Relaxed surfaces of ZnSnO2 (Pnnm)

Miller indices refer to the conventional cell with roughly a = 5.2 Å, b = 16.9 Å, c = 9.7 Å. A slab's termination, or an adsorbate's site, needn't be the most stable one. Unless it was free, the lattice is the bulk crystal's, which may come from another functional.

A (011) slab (48 O, 24 Sn and 24 Zn atoms), relaxed in r2SCAN:
96
Lattice="5.1414 0 0 0 19.558 0 0 0 29.2772" pbc="T T F"
O 4.119 2.458 7.276
O 3.593 12.237 7.276
Zn 0.872 2.456 7.51
Zn 1.698 12.235 7.51
Sn 3.614 0.457 7.738
Sn 3.611 4.459 7.74
Sn 4.098 10.236 7.738
Sn 4.101 14.238 7.74
O 1.609 0.819 8.054
O 1.613 4.085 8.062
O 0.961 10.598 8.054
O 0.957 13.864 8.062
Sn 1.053 7.333 9.466
Sn 1.517 17.112 9.466
Zn 1.023 0.827 9.904
O 4.089 0.838 9.866
Zn 1.014 4.091 9.918
O 4.125 4.087 9.882
Zn 1.548 10.606 9.904
O 3.623 10.617 9.866
Zn 1.557 13.87 9.918
O 3.587 13.866 9.882
O 4.212 7.329 9.982
O 3.5 17.108 9.982
O 1.636 2.45 10.725
O 0.935 12.229 10.725
O 1.559 5.737 10.899
Zn 3.595 5.741 10.885
O 1.526 8.894 10.918
Zn 3.616 8.899 10.901
O 1.012 15.516 10.899
Zn 4.117 15.52 10.885
O 1.045 18.673 10.918
Zn 4.097 18.678 10.901
Sn 3.62 2.448 11.261
Sn 4.092 12.227 11.261
O 4.208 5.764 12.716
O 4.205 8.908 12.729
O 3.504 15.543 12.716
O 3.507 18.687 12.729
Sn 1.042 5.299 12.994
Sn 1.048 9.354 12.997
Sn 1.529 15.078 12.994
Sn 1.523 19.133 12.997
O 1.553 7.326 13.681
Zn 3.588 7.329 13.651
O 1.018 17.105 13.681
Zn 4.124 17.108 13.651
Zn 1.017 7.328 15.627
O 4.124 7.332 15.597
Zn 1.554 17.107 15.627
O 3.588 17.111 15.597
Sn 3.619 5.304 16.281
Sn 3.612 9.358 16.283
Sn 4.094 15.083 16.281
Sn 4.1 19.137 16.283
O 1.634 5.75 16.549
O 0.937 15.529 16.549
O 1.637 8.893 16.562
O 0.934 18.672 16.562
Sn 1.521 2.43 18.016
Sn 1.05 12.209 18.016
Zn 1.045 5.758 18.376
O 4.097 5.763 18.359
Zn 1.024 8.916 18.392
O 4.13 8.92 18.378
Zn 1.526 15.537 18.376
O 3.615 15.542 18.359
Zn 1.547 18.695 18.392
O 3.583 18.699 18.378
O 3.505 2.428 18.553
O 4.207 12.207 18.553
O 1.641 7.328 19.295
O 0.93 17.107 19.295
O 1.016 0.791 19.395
Zn 4.128 0.788 19.36
O 1.053 4.041 19.411
Zn 4.119 4.052 19.373
O 1.555 10.57 19.395
Zn 3.584 10.567 19.36
O 1.518 13.82 19.411
Zn 3.593 13.831 19.373
Sn 3.624 7.324 19.811
Sn 4.088 17.103 19.811
O 3.528 0.793 21.215
O 3.532 4.06 21.223
O 4.184 10.572 21.215
O 4.18 13.839 21.223
Sn 1.53 0.419 21.538
Sn 1.528 4.422 21.539
Sn 1.041 10.199 21.538
Sn 1.043 14.201 21.539
Zn 4.269 2.422 21.767
Zn 3.443 12.201 21.767
O 1.022 2.42 22.002
O 1.549 12.199 22.002

A (010) slab (24 O, 12 Sn and 12 Zn atoms), relaxed in r2SCAN:
48
Lattice="5.1414 0 0 0 9.7677 0 0 0 29.214" pbc="T T F"
O 1.02 0 7.258
Zn 4.266 0 7.492
Sn 1.528 2.002 7.712
Sn 1.528 7.766 7.712
O 3.529 1.636 8.029
O 3.529 8.131 8.029
Sn 4.095 4.884 9.421
O 1.015 1.635 9.855
Zn 4.126 1.64 9.886
O 1.015 8.133 9.855
Zn 4.126 8.128 9.886
O 0.928 4.884 9.956
O 3.5 0 10.685
Zn 1.547 3.295 10.848
Zn 1.547 6.473 10.848
O 3.583 3.294 10.857
O 3.583 6.474 10.857
Sn 1.523 0 11.239
O 0.94 3.306 12.684
O 0.94 6.462 12.684
Sn 4.097 2.859 12.953
Sn 4.097 6.909 12.953
Zn 1.551 4.884 13.587
O 3.624 4.884 13.609
O 1.518 4.884 15.605
Zn 3.591 4.884 15.627
Sn 1.044 2.859 16.261
Sn 1.044 6.909 16.261
O 4.202 3.306 16.53
O 4.202 6.462 16.53
Sn 3.618 0 17.975
O 1.558 3.294 18.357
Zn 3.595 3.295 18.366
O 1.558 6.474 18.357
Zn 3.595 6.473 18.366
O 1.642 0 18.529
Zn 1.015 1.64 19.328
O 4.213 4.884 19.258
Zn 1.015 8.128 19.328
O 4.126 1.635 19.359
O 4.126 8.133 19.359
Sn 1.047 4.884 19.793
O 1.613 1.636 21.185
O 1.613 8.131 21.185
Sn 3.613 2.002 21.503
Sn 3.613 7.766 21.503
Zn 0.875 0 21.722
O 4.121 0 21.956

A (110) slab (72 O, 36 Sn and 36 Zn atoms), relaxed in r2SCAN with the first 57 atoms held:
144
Lattice="9.7677 0 0 0 17.7071 0 0 0 28.5751" pbc="T T F"
Zn 0 1.266 11.595
O 4.884 10.12 11.572
O 0 4.913 12.06
Sn 4.884 3.456 12.239
O 3.279 4.963 12.162
O 6.489 4.963 12.162
Zn 1.592 13.826 12.173
Zn 8.175 13.826 12.173
Sn 4.884 14.251 12.327
Zn 1.592 3.881 12.394
Zn 8.175 3.881 12.394
O 3.279 12.744 12.404
O 6.489 12.744 12.404
O 0 12.794 12.506
O 4.884 7.587 12.994
Zn 0 16.441 12.971
Sn 2.855 6.825 13.256
Sn 6.913 6.825 13.256
O 1.579 15.399 13.292
O 8.189 15.399 13.292
O 0 0.657 13.578
Zn 4.884 9.524 13.559
Sn 2.029 1.145 14.219
Sn 7.739 1.145 14.219
Sn 0 11.703 14.24
O 1.605 3.302 14.345
O 8.163 3.302 14.345
O 4.884 3.4 14.287
Zn 3.292 12.141 14.348
Zn 6.476 12.141 14.348
O 3.305 10.212 14.404
O 6.463 10.212 14.404
Zn 3.292 4.073 15.138
Zn 6.476 4.073 15.138
O 3.305 6.002 15.082
O 6.463 6.002 15.082
O 1.605 12.912 15.142
O 8.163 12.912 15.142
Sn 0 4.512 15.246
O 4.884 12.814 15.199
Sn 2.029 15.069 15.267
Sn 7.739 15.069 15.267
Zn 4.884 6.69 15.928
O 0 15.557 15.908
O 1.579 0.815 16.194
O 8.189 0.815 16.194
Sn 2.855 9.389 16.23
Sn 6.913 9.389 16.23
O 4.884 8.627 16.492
Zn 0 17.48 16.515
O 0 3.42 16.98
O 3.279 3.47 17.082
O 6.489 3.47 17.082
Zn 1.592 12.333 17.093
Zn 8.175 12.333 17.093
Sn 4.884 1.963 17.159
Sn 4.884 12.758 17.247
O 0 5.173 6.681
Sn 4.884 15.289 6.686
Sn 4.884 4.898 7.402
Zn 1.56 5.486 7.474
Zn 8.208 5.486 7.474
O 3.263 6.264 7.538
O 6.505 6.264 7.538
O 0 14.099 7.625
O 3.362 14.363 7.599
O 6.406 14.363 7.599
Zn 1.603 15.077 7.655
Zn 8.165 15.077 7.655
Sn 2.915 8.224 8.288
Sn 6.852 8.224 8.288
O 4.884 9.003 8.258
Zn 0 0.16 8.41
O 1.58 16.82 8.401
O 8.188 16.82 8.401
O 0 1.971 8.89
Zn 4.884 10.76 8.935
Sn 1.966 2.643 9.302
Sn 7.802 2.643 9.302
Sn 0 13.029 9.434
Zn 3.375 13.54 9.403
Zn 6.393 13.54 9.403
O 1.581 4.749 9.493
O 8.187 4.749 9.493
O 4.884 4.766 9.467
O 3.302 11.638 9.509
O 6.466 11.638 9.509
Zn 3.287 5.569 10.189
Zn 6.48 5.569 10.189
O 3.251 7.512 10.211
O 6.517 7.512 10.211
O 1.614 14.341 10.176
O 8.154 14.341 10.176
Sn 0 5.964 10.315
O 4.884 14.322 10.299
Sn 2.059 16.512 10.409
Sn 7.709 16.512 10.409
Zn 4.884 8.146 10.984
O 0 17.017 10.969
O 1.616 2.275 11.306
O 8.151 2.275 11.306
Sn 2.833 10.852 11.366
Sn 6.935 10.852 11.366
Zn 1.546 2.376 17.33
Zn 8.222 2.376 17.33
O 3.33 11.252 17.309
O 6.437 11.252 17.309
O 0 11.276 17.36
O 4.884 6.097 17.933
Zn 0 14.931 17.907
Sn 2.796 5.431 18.065
Sn 6.972 5.431 18.065
O 1.636 13.954 18.148
O 8.132 13.954 18.148
Zn 4.884 8.079 18.483
O 0 16.896 18.468
O 3.146 8.627 19.145
O 6.622 8.627 19.145
Sn 2.103 17.337 19.102
Sn 7.665 17.337 19.102
O 1.674 1.729 19.224
O 8.094 1.729 19.224
O 4.884 2.013 19.247
Sn 0 10.327 19.216
Zn 3.31 10.626 19.22
Zn 6.458 10.626 19.22
Zn 3.2 2.779 19.713
Zn 6.567 2.779 19.713
O 1.682 11.516 19.811
O 8.086 11.516 19.811
O 3.258 4.644 19.952
O 6.51 4.644 19.952
Sn 1.995 13.553 20.159
Sn 7.773 13.553 20.159
Zn 4.884 5.518 20.418
O 4.884 10.195 20.53
O 0 14.216 20.611
Sn 0 1.396 21.021
O 1.328 17.417 21.016
O 8.44 17.417 21.016
O 4.884 7.287 21.087
Zn 0 16.024 21.051
Sn 3.284 8.653 21.195
Sn 6.484 8.653 21.195

A (023) slab (96 O, 48 Sn and 48 Zn atoms), relaxed in r2SCAN:
192
Lattice="5.1414 0 0 0 54.4574 0 0 0 30.6099" pbc="T T F"
O 4.121 2.47 7.488
Sn 3.614 0.429 7.711
Zn 0.876 2.444 7.72
O 1.611 0.754 8.064
Sn 3.61 4.411 8.155
O 1.611 4.01 8.437
O 3.587 12.221 8.485
Sn 4.094 10.184 8.745
Zn 1.691 12.196 8.712
O 0.957 10.513 9.095
Sn 4.097 14.172 9.123
Sn 1.526 51.656 9.163
O 0.954 13.773 9.405
O 4.124 22.207 9.644
O 3.529 51.704 9.637
Sn 3.614 20.155 9.759
Zn 1.04 0.536 9.906
O 4.09 0.571 9.874
Zn 0.879 22.172 9.877
O 1.609 20.461 10.122
Sn 1.046 7.106 10.164
Zn 1.012 3.815 10.284
O 4.122 3.819 10.251
Sn 3.613 24.11 10.409
O 1.019 50.133 10.541
O 4.206 7.051 10.686
O 1.616 23.697 10.675
Zn 4.264 50.324 10.671
O 1.05 53.18 10.705
Zn 4.1 53.225 10.698
O 1.635 2.086 10.882
Zn 1.546 10.341 10.938
O 3.621 10.351 10.902
Sn 1.524 16.912 11.117
O 3.587 13.609 11.224
Zn 1.556 13.611 11.253
Sn 3.615 2.032 11.429
O 1.554 5.362 11.421
Zn 3.592 5.371 11.411
O 3.506 16.847 11.63
Zn 3.608 8.531 11.748
Sn 4.103 30.075 11.685
O 3.592 32.126 11.709
O 1.52 8.527 11.761
O 0.934 11.893 11.89
Zn 1.022 20.16 11.945
O 4.089 20.171 11.917
Zn 1.698 32.069 11.95
O 0.964 30.348 12.081
O 3.528 49.82 12.318
Sn 4.093 11.837 12.432
O 1.015 15.167 12.376
Zn 4.118 15.173 12.369
Sn 1.53 49.343 12.435
Zn 1.022 23.412 12.513
O 4.129 23.408 12.46
O 3.505 52.926 12.505
Sn 4.105 33.97 12.608
O 1.048 18.322 12.714
Zn 4.102 18.321 12.697
Sn 1.052 26.735 12.78
O 0.959 33.535 12.849
Sn 1.525 53.37 12.83
O 1.64 21.643 13.003
O 4.204 5.215 13.236
O 4.213 26.62 13.308
O 1.019 51.303 13.385
Zn 4.128 51.33 13.399
Sn 1.038 4.726 13.464
Sn 3.621 21.55 13.548
O 4.199 8.345 13.566
Zn 3.594 24.839 13.728
O 1.559 24.837 13.787
O 3.623 29.948 13.841
Sn 1.042 8.763 13.875
Zn 1.532 29.915 13.888
O 4.125 41.726 13.937
Sn 3.615 39.675 13.964
O 3.505 15.017 14.194
Zn 0.876 41.672 14.182
O 1.549 6.675 14.349
Zn 3.585 6.68 14.322
Sn 1.531 14.522 14.415
Zn 3.614 28.056 14.433
O 1.613 39.957 14.359
O 3.504 18.137 14.514
O 1.523 28.024 14.484
O 3.587 33.127 14.61
Zn 1.553 33.125 14.667
Sn 1.523 18.56 14.832
Sn 3.612 43.587 14.799
O 0.932 31.331 15.04
Sn 1.524 36.418 15.037
O 1.618 43.152 15.054
O 1.014 16.465 15.3
Zn 4.117 16.481 15.292
Zn 1.546 51.141 15.317
O 3.585 51.156 15.31
O 4.189 24.469 15.556
Sn 4.095 31.203 15.573
O 3.503 36.29 15.57
Sn 1.041 24.035 15.811
Sn 4.094 49.061 15.778
Zn 4.123 34.497 15.943
O 1.016 34.495 16
O 4.094 39.597 16.126
O 0.934 49.484 16.096
Zn 1.044 39.565 16.177
Sn 4.102 53.1 16.195
Zn 1.014 6.485 16.288
O 4.119 6.489 16.261
O 4.184 27.664 16.251
Zn 3.447 25.95 16.428
O 0.934 52.604 16.416
Sn 1.044 27.946 16.646
Sn 3.612 4.401 16.734
O 1.554 25.896 16.672
Zn 4.103 37.706 16.722
O 1.052 37.673 16.769
O 4.13 42.784 16.822
Zn 1.023 42.783 16.882
O 1.628 4.819 17.044
Sn 3.609 8.438 17.146
Sn 1.05 46.072 17.062
Zn 1.557 16.291 17.211
O 3.589 16.319 17.225
O 1.642 41.001 17.302
O 1.633 7.95 17.374
O 4.211 45.979 17.607
Sn 4.096 14.252 17.78
O 3.53 34.087 17.761
Sn 3.622 40.886 17.83
Zn 1.531 49.3 17.913
O 3.619 49.299 17.896
Sn 1.534 33.652 18.002
O 0.934 14.695 18.105
Zn 3.593 44.209 18.097
Sn 1.522 1.327 18.178
Sn 4.101 18.279 18.175
O 1.559 44.214 18.15
Zn 1.547 52.449 18.241
O 3.585 52.454 18.234
O 0.957 17.801 18.292
O 3.534 37.273 18.529
O 3.505 1.271 18.72
Zn 4.268 35.553 18.66
O 1.519 47.451 18.693
Zn 3.593 47.462 18.665
O 4.091 4.637 18.849
Zn 1.037 4.633 18.862
O 1.021 35.495 18.901
Sn 1.532 37.547 18.925
O 0.936 50.774 18.98
Zn 1.022 7.794 19.199
O 4.125 7.802 19.189
Sn 1.044 11.132 19.181
O 1.017 54.012 19.385
Zn 4.127 54.011 19.356
Sn 4.095 50.71 19.493
O 1.05 2.813 19.708
Zn 4.116 2.824 19.672
O 4.205 11.078 19.728
O 1.636 6.114 19.924
Zn 1.529 14.396 19.912
O 3.621 14.442 19.904
Zn 1.694 17.297 19.939
O 4.187 43.924 19.935
O 3.589 17.489 20.069
Sn 1.042 43.511 20.201
Zn 3.583 9.349 20.325
Sn 3.617 6.058 20.446
O 1.551 9.346 20.359
O 4.179 47.161 20.488
O 1.519 12.593 20.736
Zn 3.611 12.628 20.704
Zn 3.45 45.449 20.733
Sn 1.043 47.467 20.851
O 0.958 15.917 20.972
O 1.554 45.415 20.966
O 3.525 53.849 21.205
Sn 4.097 15.965 21.447
O 3.528 2.651 21.515
Sn 1.526 53.449 21.487
Zn 4.262 0.968 21.898
Sn 1.524 2.98 21.865
O 1.016 0.943 22.125
O 4.182 9.154 22.173
Sn 1.039 8.753 22.455
O 4.182 12.41 22.546
Zn 3.447 10.721 22.89
Sn 1.043 12.735 22.899
O 1.551 10.694 23.122

A (032) slab (72 O, 36 Sn and 36 Zn atoms), relaxed in r2SCAN:
144
Lattice="5.1414 0 0 0 44.8007 0 0 0 29.013" pbc="T T F"
O 4.124 2.217 7.182
Sn 3.613 4.261 7.345
Zn 0.879 2.247 7.413
O 1.615 3.942 7.715
Sn 3.614 0.294 7.903
O 1.608 0.692 8.167
Sn 1.041 7.5 8.705
O 3.589 37.123 8.697
Sn 4.099 39.177 8.759
Zn 1.693 37.163 8.929
O 0.958 38.874 9.136
O 4.184 7.461 9.184
O 4.125 4.197 9.524
Sn 4.1 35.241 9.514
Zn 1.019 4.228 9.551
O 0.962 35.652 9.763
Zn 1.021 0.955 10
O 4.087 0.953 9.965
O 1.552 9.049 10.049
Sn 1.523 42.42 10.008
Zn 3.45 8.862 10.186
O 1.554 5.994 10.283
Zn 3.59 5.955 10.276
O 3.506 42.493 10.519
O 1.634 2.689 10.559
O 4.121 27.286 10.897
Sn 3.608 29.336 10.86
O 3.589 39.231 10.928
Zn 1.557 39.241 10.953
Sn 3.613 2.75 11.107
Zn 0.874 27.344 11.138
O 1.05 44.181 11.221
Zn 4.102 44.179 11.212
O 1.612 29.06 11.268
O 3.622 36.006 11.532
Zn 1.532 35.999 11.588
O 1.015 41.032 11.642
Zn 4.119 41.039 11.625
O 4.181 9.423 11.817
Sn 3.61 25.447 11.806
Sn 1.039 9.898 11.917
Sn 1.046 32.648 11.926
O 1.608 25.872 12.039
O 0.932 37.768 12.043
O 4.207 6.327 12.075
Sn 1.038 5.884 12.425
O 4.208 32.76 12.459
Sn 4.094 37.869 12.588
Zn 3.582 7.937 12.936
O 1.549 7.966 12.923
O 1.519 34.537 12.927
Zn 3.61 34.539 12.866
O 4.125 29.492 13.027
O 3.512 44.43 13.023
Zn 1.018 29.52 13.072
Sn 1.53 0.115 13.217
O 3.592 17.67 13.206
Sn 4.105 19.719 13.203
O 3.505 41.32 13.436
Zn 1.698 17.724 13.45
O 0.959 19.437 13.609
O 1.554 31.347 13.639
Zn 3.589 31.319 13.591
Zn 1.039 26.306 13.846
O 4.09 26.308 13.787
Sn 1.533 40.895 13.78
Sn 4.102 15.818 14.09
O 1.638 28.093 14.222
O 1.019 43.006 14.172
Zn 4.121 42.995 14.165
O 0.961 16.244 14.332
Sn 1.525 22.976 14.255
O 4.18 34.946 14.681
Zn 1.02 8.195 14.848
O 4.123 8.183 14.841
O 3.503 23.097 14.791
Sn 3.617 28.214 14.758
Sn 1.039 35.371 14.923
Sn 3.608 10.295 15.233
O 1.052 24.882 15.226
Zn 4.103 24.883 15.167
O 3.587 19.843 15.374
Zn 1.553 19.87 15.422
O 4.182 31.753 15.404
O 1.636 9.869 15.577
Zn 3.443 33.465 15.563
Sn 3.611 6.274 15.796
Sn 1.037 31.47 15.81
O 1.549 33.52 15.807
Zn 4.123 21.669 15.941
O 1.629 6.76 15.99
O 1.016 21.697 15.986
Zn 1.531 16.65 16.147
O 3.623 16.653 16.086
O 3.592 43.224 16.09
Zn 1.56 43.252 16.077
Sn 1.047 13.321 16.425
Sn 4.103 0.505 16.588
O 0.934 18.429 16.554
O 0.934 0.062 16.938
O 4.21 13.421 16.97
O 3.533 25.317 16.975
Sn 4.096 18.541 17.087
Sn 4.102 41.292 17.096
Sn 1.532 25.743 17.207
O 0.96 41.767 17.196
Zn 1.023 10.151 17.388
O 4.126 10.158 17.371
Zn 3.61 15.191 17.425
O 1.52 15.184 17.481
O 3.53 22.13 17.745
Zn 1.039 7.011 17.801
O 4.091 7.008 17.792
Sn 1.528 3.639 17.906
Zn 4.267 23.846 17.875
Zn 3.584 11.949 18.06
O 1.553 11.959 18.085
O 1.021 23.903 18.116
Sn 1.533 21.853 18.153
O 3.508 3.7 18.454
O 1.635 8.696 18.494
Zn 1.552 0.434 18.737
O 3.587 0.395 18.73
Zn 1.691 42.328 18.827
O 1.055 5.436 19.048
Zn 4.121 5.434 19.013
Sn 3.618 8.77 19.005
O 3.589 42.141 18.964
O 4.18 15.538 19.25
O 1.016 2.192 19.489
Zn 4.122 2.161 19.462
Sn 1.041 15.949 19.499
O 0.958 43.728 19.829
O 4.183 12.315 19.877
Zn 3.448 14.026 20.084
Sn 1.042 12.013 20.255
O 1.552 14.066 20.316
Sn 4.1 43.69 20.308
O 3.533 5.697 20.846
Sn 1.528 6.095 21.11
O 3.526 2.447 21.298
Zn 4.263 4.142 21.6
Sn 1.529 2.128 21.668
O 1.018 4.172 21.831

A (032) slab (120 O, 60 Sn and 60 Zn atoms), relaxed in r2SCAN:
240
Lattice="5.1414 0 0 0 44.8007 0 0 0 36.4016" pbc="T T F"
O 4.125 1.947 7.176
Sn 3.615 3.998 7.241
Zn 0.88 1.989 7.407
O 1.617 3.697 7.624
Sn 3.615 0.062 7.99
O 1.61 0.473 8.235
Sn 1.046 7.308 8.456
O 4.188 7.289 8.936
O 3.589 37.032 9.054
Sn 4.098 39.084 9.097
Zn 1.693 37.074 9.281
O 4.128 4.039 9.42
Zn 1.021 4.071 9.444
O 0.956 38.785 9.482
O 1.557 8.911 9.735
Zn 3.455 8.73 9.881
Sn 4.097 35.159 9.898
O 4.088 0.819 10.017
Zn 1.023 0.822 10.054
Zn 3.594 5.831 10.09
O 1.558 5.869 10.094
O 0.96 35.575 10.138
Sn 1.523 42.293 10.224
O 1.636 2.582 10.525
O 3.505 42.387 10.737
O 4.124 27.381 10.994
Sn 3.614 29.434 11.037
Sn 3.615 2.67 11.071
Zn 0.877 27.424 11.222
Zn 1.557 39.17 11.297
O 3.588 39.157 11.271
O 1.05 44.109 11.349
Zn 4.103 44.107 11.337
O 1.615 29.133 11.424
O 4.186 9.36 11.486
Sn 1.044 9.837 11.565
Sn 3.616 25.511 11.844
O 4.212 6.28 11.871
O 3.623 35.946 11.913
O 1.015 40.982 11.926
Zn 4.118 40.985 11.912
Zn 1.548 35.948 11.952
O 1.611 25.928 12.084
Sn 1.042 5.848 12.239
Sn 1.049 32.632 12.154
O 0.935 37.711 12.407
O 1.555 7.949 12.65
Zn 3.588 7.925 12.668
O 4.208 32.73 12.664
O 3.589 17.758 12.921
Sn 4.095 37.814 12.943
Sn 4.099 19.811 12.97
O 3.511 44.445 13.134
Zn 1.694 17.801 13.151
Zn 1.014 29.52 13.239
O 4.124 29.508 13.211
Sn 1.528 0.134 13.313
O 1.521 34.453 13.269
Zn 3.61 34.454 13.255
O 0.956 19.51 13.357
O 3.507 41.351 13.707
Sn 4.097 15.887 13.771
Zn 3.594 31.337 13.848
Zn 1.024 26.307 13.897
O 4.09 26.305 13.856
O 1.556 31.334 13.864
O 0.959 16.306 14.013
Sn 1.521 22.998 14.096
Sn 1.531 40.949 14.067
Zn 4.126 43.064 14.333
O 1.636 28.069 14.355
O 1.02 43.069 14.358
Zn 1.025 8.247 14.562
O 4.129 8.24 14.563
O 3.504 23.097 14.606
Sn 3.616 10.362 14.897
Sn 3.619 28.172 14.888
O 3.587 19.879 15.143
O 4.2 34.799 15.05
O 1.641 9.943 15.242
Zn 1.557 19.892 15.172
O 1.049 24.816 15.216
Zn 4.102 24.818 15.203
Sn 1.042 35.291 15.227
Sn 3.618 6.356 15.578
O 4.205 31.709 15.642
O 1.635 6.85 15.753
Zn 1.546 16.683 15.825
O 3.622 16.683 15.784
O 1.014 21.701 15.807
Zn 4.118 21.704 15.789
Sn 1.051 13.382 16.02
Sn 1.039 31.309 16.004
O 3.59 43.418 16.247
O 0.934 18.442 16.289
O 1.549 33.431 16.285
Zn 3.585 33.425 16.257
Zn 1.556 43.422 16.272
Sn 4.098 0.742 16.545
O 4.209 13.48 16.529
Sn 4.093 18.545 16.82
O 0.935 0.336 16.892
Zn 1.02 10.258 17.037
O 4.128 10.277 17.037
O 3.512 25.162 16.998
O 1.523 15.196 17.148
Zn 3.611 15.199 17.132
Sn 1.528 25.654 17.174
Sn 4.097 41.552 17.294
Zn 1.025 7.16 17.543
O 0.939 42.045 17.474
O 4.093 7.152 17.551
O 3.507 22.072 17.584
Sn 1.518 3.835 17.696
O 1.556 12.078 17.718
Zn 3.589 12.096 17.719
Sn 1.531 21.673 17.946
O 3.507 3.924 18.196
O 1.635 8.853 18.206
O 1.021 23.794 18.231
Zn 4.127 23.786 18.203
Zn 1.014 33.792 18.199
O 4.12 33.784 18.17
Sn 3.61 35.906 18.455
Zn 1.552 0.682 18.682
O 3.585 0.7 18.683
Sn 3.623 8.942 18.706
O 1.635 35.506 18.818
O 1.049 5.626 18.851
Zn 4.117 5.617 18.859
O 4.202 15.534 18.928
Sn 1.044 16.026 19.108
Sn 3.613 31.924 19.228
Zn 1.53 42.379 19.269
O 3.618 42.383 19.254
O 1.014 2.501 19.364
Zn 4.122 2.52 19.364
O 1.63 32.417 19.404
O 4.207 12.442 19.509
Sn 1.049 39.033 19.581
Sn 1.044 12.036 19.856
O 0.933 44.099 19.872
Zn 3.586 14.157 20.13
O 3.592 24.147 20.116
Zn 1.557 24.154 20.145
O 4.207 39.136 20.112
O 1.551 14.161 20.154
Sn 4.102 26.269 20.397
Sn 4.09 44.196 20.382
O 3.507 5.928 20.649
Zn 1.023 35.874 20.612
O 4.128 35.877 20.594
O 1.52 40.896 20.618
Zn 3.595 40.895 20.576
Sn 1.523 6.422 20.824
O 0.936 25.87 20.76
O 3.501 2.835 21.159
Sn 4.1 22.288 21.175
Zn 1.04 32.761 21.199
O 4.092 32.763 21.185
Zn 3.585 37.686 21.229
O 1.554 37.699 21.258
O 0.942 22.78 21.351
Sn 1.525 2.415 21.505
Sn 1.523 29.406 21.514
O 1.013 4.538 21.839
Zn 4.116 4.531 21.84
O 1.638 34.482 21.796
O 4.121 14.51 22.043
O 3.505 29.51 22.047
Zn 1.015 14.514 22.069
Sn 3.61 16.63 22.335
Sn 3.62 34.58 22.306
O 4.183 41.272 22.389
O 3.585 26.245 22.538
O 1.052 31.273 22.546
Zn 4.118 31.271 22.505
Zn 1.548 26.242 22.554
Sn 1.045 41.691 22.631
O 1.635 16.227 22.695
O 4.186 38.068 23.045
Sn 3.614 12.643 23.089
Zn 1.531 23.124 23.147
O 3.62 23.125 23.133
O 1.017 28.07 23.191
Zn 4.127 28.058 23.163
O 1.63 13.134 23.268
Zn 3.447 39.778 23.251
Sn 1.043 37.768 23.432
Sn 1.046 19.764 23.459
O 1.552 39.82 23.481
Zn 1.553 4.853 23.734
O 0.934 24.848 23.737
O 3.586 4.829 23.752
O 4.206 19.867 23.995
Sn 4.099 6.93 24.162
Sn 4.093 24.947 24.248
O 3.53 31.65 24.317
Zn 3.594 21.63 24.45
O 0.929 6.498 24.53
Zn 1.023 16.593 24.49
O 4.127 16.596 24.475
O 1.518 21.632 24.489
Sn 1.526 32.067 24.558
Sn 4.097 2.94 24.836
O 0.956 3.417 24.916
O 3.526 28.445 24.977
Zn 1.039 13.471 25.065
O 4.092 13.469 25.052
O 1.553 18.421 25.131
Zn 3.585 18.409 25.104
Zn 4.264 30.155 25.179
Sn 1.527 10.108 25.33
Sn 1.528 28.145 25.364
O 1.018 30.197 25.408
O 1.636 15.192 25.665
O 3.506 10.196 25.877
Sn 3.618 15.285 26.177
Zn 1.548 6.947 26.311
O 3.583 6.909 26.308
Zn 4.119 11.955 26.348
O 4.181 22.003 26.264
O 1.053 11.959 26.384
Zn 1.686 4.048 26.521
Sn 1.044 22.42 26.504
O 3.584 3.867 26.667
O 4.185 18.794 26.919
O 1.014 8.739 26.982
Zn 4.12 8.707 26.958
Zn 3.449 20.504 27.12
Sn 1.043 18.494 27.304
O 1.553 20.546 27.347
O 0.954 5.489 27.466
Sn 4.096 5.47 27.946
O 3.532 12.305 28.167
Sn 1.527 12.716 28.412
O 3.525 9.081 28.778
Zn 4.261 10.788 28.995
Sn 1.527 8.78 29.161
O 1.016 10.83 29.225
